Relaxed structures from a DFT study of an adlayer of N(CH3)2 on Si-terminated C54-TiSi2(111)

They can include metastable forms and reference structures, such as a clean host or a free molecule. Learned potentials proposed many of the starting structures, and made any amorphous part.

A slab (C14H42N7Si48Ti24), relaxed in rev-vdW-DF2 with the first 30 atoms held:
135
Lattice="11.8869 0 0 -3.2621 11.4608 0 0 0 25" pbc="T T F"
Si 0.07 2.651 6
Si 6.014 2.651 6
Si 2.945 6.471 6
Si 8.889 6.471 6
Si -0.123 10.292 6
Si 5.82 10.292 6
Si 3.042 1.896 6.934
Si 8.986 1.896 6.934
Si -0.026 5.716 6.934
Si 5.917 5.716 6.934
Si 2.849 9.536 6.934
Si 8.792 9.536 6.934
Ti 5.072 0.384 7.256
Ti 11.016 0.384 7.256
Ti 2.004 4.204 7.256
Ti 7.947 4.204 7.256
Ti -1.065 8.024 7.256
Ti 4.879 8.024 7.256
Ti -0.968 3.448 8.19
Ti 4.975 3.448 8.19
Ti 1.907 7.269 8.19
Ti 7.85 7.269 8.19
Ti -1.162 11.089 8.19
Ti 4.782 11.089 8.19
Si 1.062 1.936 8.512
Si 7.005 1.936 8.512
Si 3.937 5.757 8.512
Si 9.88 5.757 8.512
Si 0.868 9.577 8.512
Si 6.812 9.577 8.512
Si 4.009 1.219 9.445
Si 0.921 5.03 9.449
Si -2.17 8.847 9.442
Si 3.811 8.842 9.448
Si 9.922 1.22 9.454
Si 6.868 5.026 9.469
Si 2.93 3.467 9.738
Si 8.876 3.453 9.72
Si -0.153 7.281 9.687
Si 5.816 7.265 9.72
Si 2.737 11.091 9.731
Si 8.661 11.126 9.737
Si 5.904 2.735 10.547
Si 2.828 6.479 10.58
Si 8.736 6.522 10.582
Si -0.192 10.359 10.553
Si 5.708 10.367 10.588
Si 0.016 2.761 10.659
Ti -1.101 5.031 11.059
Ti 1.83 8.797 11.104
Ti 2.022 1.177 11.152
Ti 7.918 1.205 11.157
Ti 4.881 5.018 11.236
Ti 7.734 8.83 11.15
Ti 7.904 4.246 11.902
Ti -1.199 7.996 11.857
Ti 4.765 7.987 11.867
Ti 10.856 0.314 12.046
Ti 5.014 0.366 11.973
Ti 1.883 4.227 11.971
Si 9.946 2.722 12.138
Si -2.169 10.338 12.089
Si 3.98 2.706 12.168
Si 0.865 6.546 12.168
Si 3.856 10.337 12.213
Si 6.855 6.537 12.272
Si 0.12 9.951 12.892
Si 6.243 2.477 13.017
Si 0.555 1.987 13.143
Si 9.184 6.353 13.168
Si 3.053 6.513 13.173
Si 6.088 9.917 13.166
N 0.993 3.555 13.983
H -0.99 4.316 13.995
N 1.082 10.963 14.062
N -0.216 0.874 14.363
H 2.855 0.947 14.355
H 2.495 9.389 14.355
H 2.929 2.905 14.579
C -0.071 4.375 14.588
H 0.242 5.424 14.616
H 8.042 8.46 14.643
H -2.004 10.813 14.574
H 10.077 2.235 14.714
N 6.425 2.693 14.768
C 3.67 0.48 14.918
H 7.945 1.277 14.875
H 4.901 4.106 14.88
N 9.338 6.2 14.917
N 3.06 6.678 14.948
N 6.245 9.51 14.889
C 2.027 10.215 14.907
C 2.055 3.405 15.004
H 8.033 4.573 15.034
H 5.121 6.311 15.089
H 1.062 7.301 15.147
H -1.225 7.821 15.082
H 4.391 1.253 15.221
C 10.649 1.461 15.241
C -2.77 11.331 15.164
H 2.374 4.403 15.334
H 2.811 10.9 15.254
C 7.209 8.538 15.354
C 7.347 1.906 15.548
C 5.567 3.548 15.55
H 6.782 7.524 15.469
H 8.395 10.587 15.52
H 4.744 10.819 15.506
H 9.957 0.672 15.565
H -0.283 4.039 15.619
C 8.633 5.213 15.698
C 4.254 6.486 15.741
C -1.729 7.079 15.723
C 1.912 6.991 15.77
H 1.5 9.811 15.791
H 0.002 11.459 15.826
H 1.689 2.834 15.881
C 5.347 10 15.908
H 0.972 0.339 16.045
H 11.11 1.902 16.147
H 8.037 2.539 16.139
H 6.149 4.272 16.149
H 6.811 1.253 16.268
H 4.944 2.968 16.263
H 9.335 4.566 16.265
H -0.958 6.516 16.285
H 7.614 8.839 16.34
H 4.649 9.23 16.288
H 4.145 5.624 16.431
H 7.958 5.685 16.442
H 1.594 6.13 16.397
H 4.466 7.367 16.372
H 9.551 7.627 16.471
H 2.149 7.818 16.466
H 5.912 10.385 16.782

A slab (C14H42N7Si48Ti24), relaxed in rev-vdW-DF2 with the first 30 atoms held:
135
Lattice="11.8869 0 0 -3.2621 11.4608 0 0 0 25" pbc="T T F"
Si 0.07 2.651 6
Si 6.014 2.651 6
Si 2.945 6.471 6
Si 8.889 6.471 6
Si -0.123 10.292 6
Si 5.82 10.292 6
Si 3.042 1.896 6.934
Si 8.986 1.896 6.934
Si -0.026 5.716 6.934
Si 5.917 5.716 6.934
Si 2.849 9.536 6.934
Si 8.792 9.536 6.934
Ti 5.072 0.384 7.256
Ti 11.016 0.384 7.256
Ti 2.004 4.204 7.256
Ti 7.947 4.204 7.256
Ti -1.065 8.024 7.256
Ti 4.879 8.024 7.256
Ti -0.968 3.448 8.19
Ti 4.975 3.448 8.19
Ti 1.907 7.269 8.19
Ti 7.85 7.269 8.19
Ti -1.162 11.089 8.19
Ti 4.782 11.089 8.19
Si 1.062 1.936 8.512
Si 7.005 1.936 8.512
Si 3.937 5.757 8.512
Si 9.88 5.757 8.512
Si 0.868 9.577 8.512
Si 6.812 9.577 8.512
Si 4.005 1.201 9.448
Si 9.91 1.206 9.442
Si 0.94 5.038 9.445
Si -2.147 8.85 9.45
Si 6.853 5.04 9.453
Si 3.799 8.845 9.469
Si 2.931 3.451 9.732
Si 8.854 3.485 9.737
Si -0.137 7.288 9.738
Si 5.808 7.273 9.719
Si 2.748 11.085 9.72
Si 8.666 11.101 9.687
Si 2.836 6.555 10.547
Si 0.002 2.718 10.554
Si 5.902 2.727 10.588
Si -0.24 10.298 10.581
Si 5.667 10.342 10.582
Si 8.835 6.581 10.661
Ti 2.024 1.156 11.104
Ti 7.718 8.852 11.059
Ti 7.928 1.189 11.151
Ti -1.046 4.997 11.152
Ti 4.85 5.024 11.156
Ti 1.814 8.837 11.235
Ti 4.959 0.344 11.867
Ti 10.881 0.354 11.857
Ti 4.836 8.065 11.903
Ti 7.789 4.134 12.047
Ti 1.945 4.183 11.975
Ti -1.184 8.047 11.971
Si 9.913 2.696 12.089
Si 6.877 6.542 12.137
Si 4.052 2.696 12.213
Si 0.912 6.525 12.168
Si -2.202 10.367 12.169
Si 3.788 10.356 12.271
Si 0.316 2.306 12.893
Si 3.175 6.294 13.016
Si 9.379 5.807 13.142
Si 6.284 2.273 13.165
Si 6.117 10.169 13.168
Si -0.015 10.335 13.175
N -2.071 7.375 13.984
H 7.835 8.14 13.994
N 1.277 3.318 14.064
H 2.69 1.743 14.357
N 8.599 4.696 14.359
H -0.213 4.762 14.357
H 8.24 0.819 14.645
H 10.068 3.169 14.576
H -0.137 6.718 14.582
C 8.753 8.196 14.589
H 9.068 9.246 14.618
H 7.008 6.061 14.709
N 3.357 6.511 14.766
N 6.438 1.863 14.888
C 2.219 2.567 14.91
C 0.6 4.292 14.921
H 4.873 5.09 14.873
H 1.835 7.926 14.877
N 6.272 10.017 14.917
N -0.005 10.498 14.95
C -1.009 7.224 15.005
H 4.964 8.393 15.04
H 10.862 0.175 15.077
H 2.058 10.137 15.087
C 9.306 3.693 15.164
H 1.32 5.063 15.231
C 7.579 5.286 15.236
H -2.003 11.116 15.153
H 3.001 3.251 15.265
H -0.684 8.222 15.33
C 7.408 0.9 15.358
H 8.583 2.954 15.526
H 4.931 3.169 15.5
C 4.277 5.721 15.546
C 2.499 7.367 15.547
H 3.724 11.346 15.483
H 6.885 4.499 15.56
H 8.539 7.86 15.62
C 5.566 9.034 15.701
C 1.192 10.309 15.741
C 7.093 10.898 15.721
H 1.69 2.159 15.79
H 0.189 3.806 15.825
C -1.152 10.807 15.775
C 5.544 2.36 15.908
H -1.377 6.659 15.884
H 9.79 4.164 16.042
H 8.04 5.727 16.142
H 4.968 6.352 16.138
H 3.081 8.088 16.148
H 7.815 1.211 16.34
H 4.856 1.589 16.302
H 3.739 5.069 16.266
H 1.873 6.787 16.26
H 6.267 8.386 16.269
H 7.862 10.335 16.285
H 1.086 9.446 16.43
H 4.892 9.508 16.445
H -1.467 9.945 16.401
H 1.4 11.191 16.372
H 2.346 0.173 16.472
H 6.487 11.45 16.466
H 6.113 2.759 16.773

A slab (C16H48N8Si48Ti24), relaxed in rev-vdW-DF2 with the first 30 atoms held:
144
Lattice="11.8869 0 0 -3.2621 11.4608 0 0 0 25" pbc="T T F"
Si 0.07 2.651 6
Si 6.014 2.651 6
Si 2.945 6.471 6
Si 8.889 6.471 6
Si -0.123 10.292 6
Si 5.82 10.292 6
Si 3.042 1.896 6.934
Si 8.986 1.896 6.934
Si -0.026 5.716 6.934
Si 5.917 5.716 6.934
Si 2.849 9.536 6.934
Si 8.792 9.536 6.934
Ti 5.072 0.384 7.256
Ti 11.016 0.384 7.256
Ti 2.004 4.204 7.256
Ti 7.947 4.204 7.256
Ti -1.065 8.024 7.256
Ti 4.879 8.024 7.256
Ti -0.968 3.448 8.19
Ti 4.975 3.448 8.19
Ti 1.907 7.269 8.19
Ti 7.85 7.269 8.19
Ti -1.162 11.089 8.19
Ti 4.782 11.089 8.19
Si 1.062 1.936 8.512
Si 7.005 1.936 8.512
Si 3.937 5.757 8.512
Si 9.88 5.757 8.512
Si 0.868 9.577 8.512
Si 6.812 9.577 8.512
Si 3.962 1.196 9.446
Si 9.928 1.19 9.449
Si 0.884 5.003 9.438
Si 6.917 5.041 9.429
Si 3.819 8.843 9.439
Si -2.142 8.875 9.452
Si -0.2 7.338 9.64
Si 8.87 3.425 9.695
Si 2.915 3.487 9.71
Si 5.817 7.277 9.737
Si 2.715 11.091 9.722
Si 8.693 11.098 9.729
Si 5.896 2.65 10.518
Si -0.091 2.673 10.553
Si 8.801 6.564 10.575
Si 5.706 10.347 10.581
Si 3.004 6.544 10.81
Si -0.236 10.36 10.763
Ti 1.829 8.808 11.015
Ti 1.942 1.232 11.109
Ti 7.91 1.176 11.135
Ti -1.133 4.949 11.119
Ti 4.979 4.935 11.106
Ti 7.754 8.854 11.157
Ti 7.875 4.229 11.84
Si 0.816 6.493 11.75
Ti 10.916 0.386 11.874
Ti 1.798 4.107 11.949
Ti -1.14 8.051 11.941
Ti 4.937 0.335 11.974
Ti 4.858 8.01 11.999
Si 3.993 2.702 12.092
Si 9.814 2.668 12.174
Si 6.947 6.534 12.167
Si 3.831 10.331 12.19
Si -2.155 10.397 12.339
Si 6.277 2.454 12.998
Si 3.752 5.67 13.076
Si 6.145 10.036 13.136
Si 0.124 2.544 13.151
Si 9.22 6.251 13.181
Si -0.246 9.582 13.917
H 2.414 1.061 14.013
N 2.372 4.921 14.02
N 4.349 7.075 14.049
N 0.803 11.161 13.955
H 1.146 6.674 14.119
H 2.535 8.128 14.199
H 8.301 1.098 14.353
H 0.318 5.167 14.469
H 6.07 5.918 14.479
H 8.442 9.166 14.533
H 2.546 10.096 14.545
C 3.29 0.778 14.61
H 3.696 3.425 14.65
C 1.266 5.698 14.606
H 3.944 1.647 14.712
N 6.732 2.469 14.722
H 0.324 0.301 14.825
H 5.857 0.389 14.839
C 3.395 7.859 14.825
N -0.083 2.352 14.914
H 7.633 4.596 14.928
N 9.219 5.953 14.92
N 6.453 9.797 14.881
C 1.958 10.955 14.868
C 2.827 3.96 15.038
C 5.426 6.657 14.966
C 7.923 1.755 15.151
H -1.1 4.166 15.249
H 6.03 7.529 15.238
H 3.875 8.774 15.178
H 2.031 3.23 15.257
H -1.061 7.224 15.252
H 8.735 2.447 15.43
C 7.722 9.285 15.357
C -0.062 1.051 15.532
H 5.381 3.87 15.533
H 2.973 0.481 15.621
C 8.246 5.17 15.632
H 4.627 10.527 15.633
H 1.436 5.852 15.686
H 3.062 7.294 15.715
H 1.169 7.922 15.749
N -0.363 9.355 15.701
H 10.808 0.734 15.839
C 5.993 3.017 15.844
C -0.629 3.349 15.811
C -1.777 6.632 15.824
H 7.612 8.296 15.845
H 5 6.208 15.886
H 1.616 10.803 15.906
H 7.688 1.137 16.036
H 3.114 4.484 15.971
C 5.592 10.151 15.989
H 8.141 9.961 16.117
H -1.921 10.686 16.163
H 5.332 2.262 16.32
H 8.742 4.459 16.32
H 7.589 5.807 16.263
H 0.572 1.057 16.442
C 0.574 8.527 16.428
H 10.478 2.894 16.45
H 0.134 3.772 16.5
H -1.237 5.914 16.472
H 9.559 7.32 16.498
H 6.686 3.373 16.624
H 6.052 10.938 16.621
H 5.411 9.28 16.653
C -1.198 10.044 16.658
H 1.272 9.134 17.046
H 0.05 7.844 17.127
H -1.752 9.319 17.292
H -0.596 10.672 17.353

A slab (C16H48N8Si48Ti24), relaxed in rev-vdW-DF2 with the first 30 atoms held:
144
Lattice="11.8869 0 0 -3.2621 11.4608 0 0 0 25" pbc="T T F"
Si 0.07 2.651 6
Si 6.014 2.651 6
Si 2.945 6.471 6
Si 8.889 6.471 6
Si -0.123 10.292 6
Si 5.82 10.292 6
Si 3.042 1.896 6.934
Si 8.986 1.896 6.934
Si -0.026 5.716 6.934
Si 5.917 5.716 6.934
Si 2.849 9.536 6.934
Si 8.792 9.536 6.934
Ti 5.072 0.384 7.256
Ti 11.016 0.384 7.256
Ti 2.004 4.204 7.256
Ti 7.947 4.204 7.256
Ti -1.065 8.024 7.256
Ti 4.879 8.024 7.256
Ti -0.968 3.448 8.19
Ti 4.975 3.448 8.19
Ti 1.907 7.269 8.19
Ti 7.85 7.269 8.19
Ti -1.162 11.089 8.19
Ti 4.782 11.089 8.19
Si 1.062 1.936 8.512
Si 7.005 1.936 8.512
Si 3.937 5.757 8.512
Si 9.88 5.757 8.512
Si 0.868 9.577 8.512
Si 6.812 9.577 8.512
Si 0.919 5.041 9.437
Si -2.115 8.863 9.443
Si 3.806 8.851 9.428
Si 3.972 1.201 9.454
Si 9.941 1.217 9.453
Si 6.853 5.038 9.452
Si 2.927 3.462 9.695
Si 8.871 3.464 9.704
Si -0.151 7.297 9.697
Si 2.706 11.084 9.704
Si 8.696 11.101 9.748
Si 5.813 7.306 9.772
Si 5.881 2.679 10.53
Si -0.076 2.706 10.563
Si 2.882 6.493 10.614
Si 8.803 6.532 10.588
Si 5.807 10.443 10.606
Si -0.221 10.342 10.751
Ti 1.839 8.78 11.049
Ti 1.935 1.218 11.132
Ti 7.905 1.211 11.119
Ti -1.053 5.012 11.115
Ti 7.783 8.828 11.118
Ti 4.922 4.963 11.183
Ti 1.874 4.213 11.845
Ti 4.959 0.356 11.945
Ti 7.856 4.198 11.873
Ti -1.176 8.015 11.924
Ti 10.918 0.42 11.964
Si 3.852 10.294 12.034
Si 3.895 2.712 12.121
Si 0.898 6.532 12.121
Ti 4.744 7.87 12.1
Si 9.926 2.77 12.2
Si 6.945 6.502 12.177
Si -2.157 10.366 12.287
Si 0.297 2.547 13.132
Si 6.119 2.605 13.064
Si 6.261 9.672 13.061
Si 9.298 6.159 13.185
Si 2.953 6.402 13.34
Si -0.334 9.524 13.848
H 8.047 0.601 13.902
N 0.825 11.006 13.856
N 6.715 11.213 13.936
H 2.485 0.889 14.151
H 2.346 9.609 14.314
N 5.687 8.54 14.362
H 2.835 11.321 14.429
C 8.943 0.598 14.539
H 4.977 4.728 14.456
H 7.494 7.454 14.519
C 3.439 0.628 14.624
H 4.087 1.514 14.647
H 9.278 1.636 14.625
H 8.367 10.075 14.615
C 2.02 10.609 14.627
H 8.166 3.98 14.697
H 0.707 4.883 14.73
N 5.947 2.895 14.826
H 0.316 6.597 14.823
H 4.251 9.993 14.834
N 0.387 2.636 14.918
N 9.291 5.753 14.906
H 2.468 2.872 15.019
N 2.404 6.16 15.012
C 7.727 10.899 14.963
H 11.622 0.322 15.139
H 10.247 3.095 15.106
C 6.589 7.66 15.102
C 0.99 5.822 15.222
C 5.149 4.013 15.276
H 6.107 6.698 15.338
C 4.704 9.112 15.287
H 8.69 0.23 15.549
C 8.431 4.731 15.454
H -1.616 7.502 15.53
H 3.899 8.403 15.517
H 6.932 1.214 15.642
N -0.493 9.359 15.626
H 3.262 0.304 15.662
C 1.611 2.734 15.688
C -0.772 2.897 15.741
H 4.164 3.684 15.656
H 1.824 10.619 15.712
H 7.494 5.165 15.847
H 1.278 8.22 15.803
H 7.249 10.597 15.914
H -2.049 10.747 15.936
C 6.376 2.099 15.955
H 4.227 6.391 16.041
C 9.729 6.649 15.954
H 5.65 4.539 16.11
H 6.893 8.136 16.055
C 3.166 6.219 16.246
H 5.186 9.411 16.238
H 1.776 1.838 16.317
H 8.922 4.222 16.304
H 0.792 5.733 16.301
H 10.878 2.058 16.429
H 1.574 3.601 16.37
H -0.611 3.798 16.362
C 0.495 8.662 16.43
H 8.867 7.034 16.537
C -1.469 10.002 16.483
H 5.508 1.755 16.557
H 7.025 2.687 16.635
H -1.504 6.12 16.675
H 3.084 5.273 16.815
H 2.815 7.028 16.919
H -2.17 9.274 16.943
H 0.035 7.854 17.032
H 0.98 9.357 17.149
H -0.962 10.53 17.318

A slab (C16H48N8Si48Ti24), relaxed in rev-vdW-DF2 with the first 30 atoms held:
144
Lattice="11.8869 0 0 -3.2621 11.4608 0 0 0 25" pbc="T T F"
Si 0.07 2.651 6
Si 6.014 2.651 6
Si 2.945 6.471 6
Si 8.889 6.471 6
Si -0.123 10.292 6
Si 5.82 10.292 6
Si 3.042 1.896 6.934
Si 8.986 1.896 6.934
Si -0.026 5.716 6.934
Si 5.917 5.716 6.934
Si 2.849 9.536 6.934
Si 8.792 9.536 6.934
Ti 5.072 0.384 7.256
Ti 11.016 0.384 7.256
Ti 2.004 4.204 7.256
Ti 7.947 4.204 7.256
Ti -1.065 8.024 7.256
Ti 4.879 8.024 7.256
Ti -0.968 3.448 8.19
Ti 4.975 3.448 8.19
Ti 1.907 7.269 8.19
Ti 7.85 7.269 8.19
Ti -1.162 11.089 8.19
Ti 4.782 11.089 8.19
Si 1.062 1.936 8.512
Si 7.005 1.936 8.512
Si 3.937 5.757 8.512
Si 9.88 5.757 8.512
Si 0.868 9.577 8.512
Si 6.812 9.577 8.512
Si 3.962 1.196 9.445
Si 9.927 1.191 9.449
Si 0.883 5.004 9.438
Si 6.917 5.042 9.429
Si 3.818 8.844 9.439
Si -2.143 8.876 9.452
Si -0.201 7.338 9.64
Si 8.869 3.425 9.695
Si 2.915 3.488 9.71
Si 5.817 7.278 9.737
Si 2.715 11.091 9.721
Si 8.692 11.098 9.729
Si 5.895 2.651 10.518
Si -0.091 2.674 10.553
Si 8.8 6.564 10.576
Si 5.706 10.348 10.581
Si 3.004 6.545 10.809
Si -0.236 10.36 10.763
Ti 1.828 8.809 11.015
Ti 1.942 1.233 11.108
Ti 7.909 1.176 11.135
Ti -1.133 4.949 11.12
Ti 4.979 4.936 11.108
Ti 7.754 8.855 11.158
Ti 7.874 4.231 11.84
Si 0.816 6.495 11.75
Ti 10.916 0.388 11.874
Ti 1.797 4.109 11.948
Ti -1.14 8.052 11.941
Ti 4.936 0.337 11.973
Ti 4.857 8.012 11.999
Si 3.991 2.704 12.092
Si 9.812 2.669 12.174
Si 6.946 6.536 12.168
Si 3.829 10.332 12.189
Si -2.156 10.399 12.339
Si 6.276 2.458 12.997
Si 3.75 5.673 13.077
Si 6.142 10.04 13.137
Si 0.12 2.552 13.152
Si 9.218 6.255 13.181
Si -0.246 9.585 13.915
H 2.408 1.061 14.012
N 2.37 4.926 14.02
N 4.345 7.08 14.048
N 0.801 11.166 13.955
H 1.145 6.68 14.117
H 2.53 8.133 14.195
H 8.3 1.106 14.354
H 0.316 5.174 14.469
H 6.067 5.925 14.481
H 8.437 9.176 14.541
H 2.546 10.104 14.546
C 3.286 0.782 14.608
C 1.264 5.703 14.605
H 3.938 1.653 14.706
N 6.731 2.476 14.72
H 3.693 3.43 14.652
H 0.3 0.306 14.819
H 5.854 0.397 14.84
C 3.391 7.865 14.822
N -0.09 2.361 14.915
H 7.63 4.604 14.931
N 9.218 5.96 14.921
N 6.445 9.804 14.883
C 1.956 10.963 14.868
C 2.824 3.964 15.039
C 5.422 6.664 14.967
C 7.924 1.765 15.151
H -1.06 7.228 15.25
H 6.024 7.537 15.238
H 3.871 8.781 15.173
H 2.028 3.233 15.257
H -1.099 4.178 15.255
H 8.736 2.46 15.424
C 7.714 9.295 15.363
C -0.082 1.056 15.528
H 5.381 3.879 15.529
H 2.972 0.487 15.621
C 8.243 5.179 15.634
H 4.618 10.536 15.63
H 1.434 5.859 15.685
H 3.058 7.302 15.713
N -0.366 9.361 15.699
H 10.784 0.746 15.829
C 5.991 3.025 15.841
C -0.629 3.359 15.815
C -1.779 6.64 15.823
H 1.166 7.929 15.757
H 4.995 6.216 15.887
H 7.604 8.306 15.852
H 1.614 10.809 15.906
H 7.691 1.151 16.038
H 3.109 4.488 15.973
C 5.582 10.158 15.988
H 8.129 9.973 16.123
H -1.926 10.693 16.148
H 5.328 2.271 16.315
H 8.739 4.469 16.323
H 7.588 5.818 16.264
H 0.549 1.053 16.439
C 0.569 8.536 16.432
H 10.479 2.906 16.456
H 0.138 3.779 16.501
H -1.24 5.923 16.474
H 9.558 7.331 16.495
H 6.682 3.38 16.623
C -1.206 10.052 16.649
H 6.041 10.944 16.623
H 5.397 9.287 16.651
H 0.043 7.855 17.131
H 1.264 9.145 17.051
H -1.764 9.33 17.282
H -0.608 10.683 17.346

A slab (C16H48N8Si48Ti24), relaxed in rev-vdW-DF2 with the first 30 atoms held:
144
Lattice="11.8869 0 0 -3.2621 11.4608 0 0 0 25" pbc="T T F"
Si 0.07 2.651 6
Si 6.014 2.651 6
Si 2.945 6.471 6
Si 8.889 6.471 6
Si -0.123 10.292 6
Si 5.82 10.292 6
Si 3.042 1.896 6.934
Si 8.986 1.896 6.934
Si -0.026 5.716 6.934
Si 5.917 5.716 6.934
Si 2.849 9.536 6.934
Si 8.792 9.536 6.934
Ti 5.072 0.384 7.256
Ti 11.016 0.384 7.256
Ti 2.004 4.204 7.256
Ti 7.947 4.204 7.256
Ti -1.065 8.024 7.256
Ti 4.879 8.024 7.256
Ti -0.968 3.448 8.19
Ti 4.975 3.448 8.19
Ti 1.907 7.269 8.19
Ti 7.85 7.269 8.19
Ti -1.162 11.089 8.19
Ti 4.782 11.089 8.19
Si 1.062 1.936 8.512
Si 7.005 1.936 8.512
Si 3.937 5.757 8.512
Si 9.88 5.757 8.512
Si 0.868 9.577 8.512
Si 6.812 9.577 8.512
Si 9.952 1.226 9.432
Si 6.839 5.026 9.443
Si 3.777 8.848 9.444
Si -2.135 8.851 9.444
Si 4.006 1.221 9.465
Si 0.916 5.032 9.454
Si 2.927 3.452 9.711
Si 8.838 3.47 9.715
Si -0.128 7.285 9.716
Si 5.795 7.308 9.738
Si 2.732 11.103 9.692
Si 8.68 11.107 9.723
Si -0.049 2.7 10.566
Si 2.81 6.535 10.595
Si 8.794 6.494 10.568
Si -0.216 10.384 10.557
Si 5.803 10.387 10.6
Si 5.887 2.693 10.731
Ti 7.958 1.159 11.007
Ti 4.831 5.022 11.083
Ti 1.809 8.848 11.147
Ti 7.783 8.803 11.117
Ti 1.983 1.209 11.175
Ti -1.052 5.001 11.227
Ti 5.032 0.382 11.908
Ti 1.89 4.221 11.863
Ti -1.177 7.999 11.878
Ti 10.961 0.406 11.973
Ti 7.751 4.162 11.969
Si 9.859 2.696 12.125
Si 6.875 6.525 12.102
Ti 4.741 7.905 12.053
Si 3.893 10.379 12.123
Si 0.907 6.555 12.211
Si -2.077 10.345 12.155
Si 3.901 2.723 12.287
Si 0.154 2.692 13.144
Si 6.149 9.833 13.055
Si 0.217 10.034 13.081
Si 9.11 6.261 13.152
Si 3.071 6.292 13.265
Si 5.68 1.931 13.812
N 6.732 3.482 13.89
N 7.111 11.043 14.037
H 4.941 4.607 14.101
N 5.494 8.673 14.294
H 8.571 0.579 14.431
H 8.464 2.39 14.383
H 6.431 5.509 14.427
H -0.683 7.431 14.443
H 8.722 9.682 14.375
C 5.94 4.537 14.551
H 7.429 7.872 14.572
H 3.726 9.804 14.558
H 0.79 5.451 14.712
C 7.889 3.228 14.77
H 8.547 4.101 14.774
N 0.379 9.909 14.837
C 8.288 10.594 14.807
H -2.834 11.376 14.791
C 9.54 0.406 14.917
N 0.105 2.825 14.93
N 9.384 6.46 14.907
H 1.715 8.293 14.851
H 10.501 4.299 14.982
N 2.818 5.962 15
H 2.4 0.081 15.125
H 10.041 1.361 15.113
C 6.516 8.069 15.146
C 4.385 9.137 15.131
H 1.9 1.804 15.197
C -1.398 7.318 15.277
N 5.3 1.646 15.518
C 1.531 5.553 15.514
H 3.778 8.296 15.469
C 1.233 8.991 15.547
H 5.84 4.322 15.626
H 6.184 7.123 15.585
H -1.741 8.327 15.575
H 6.752 0.14 15.683
H 3.778 3.086 15.702
C -0.873 3.6 15.657
C -0.366 10.769 15.716
C 1.046 2.152 15.79
H 7.574 3.023 15.811
H 4.732 6.337 15.789
H 7.726 5.588 15.922
H 8.015 10.393 15.859
H 6.101 11.359 15.884
H 1.626 4.587 16.032
H 6.758 8.738 15.993
H 4.758 9.676 16.024
C 3.73 6.07 16.118
C 8.662 6.109 16.12
H -0.853 6.88 16.132
H 2.012 9.528 16.116
H 10.255 2.971 16.167
C 6.139 0.782 16.325
H 0.6 1.291 16.328
C 4.41 2.448 16.334
H 1.161 6.285 16.256
H 0.653 8.408 16.287
H -1.135 10.215 16.297
H 0.297 11.265 16.445
H -0.386 4.194 16.455
H 1.437 2.834 16.569
H 3.788 5.114 16.671
H 8.429 7.017 16.709
H 9.285 5.461 16.77
H 3.388 6.832 16.849
H 3.748 1.805 16.946
H 5.532 0.131 16.983
H 6.822 1.357 16.99
H 4.964 3.097 17.047
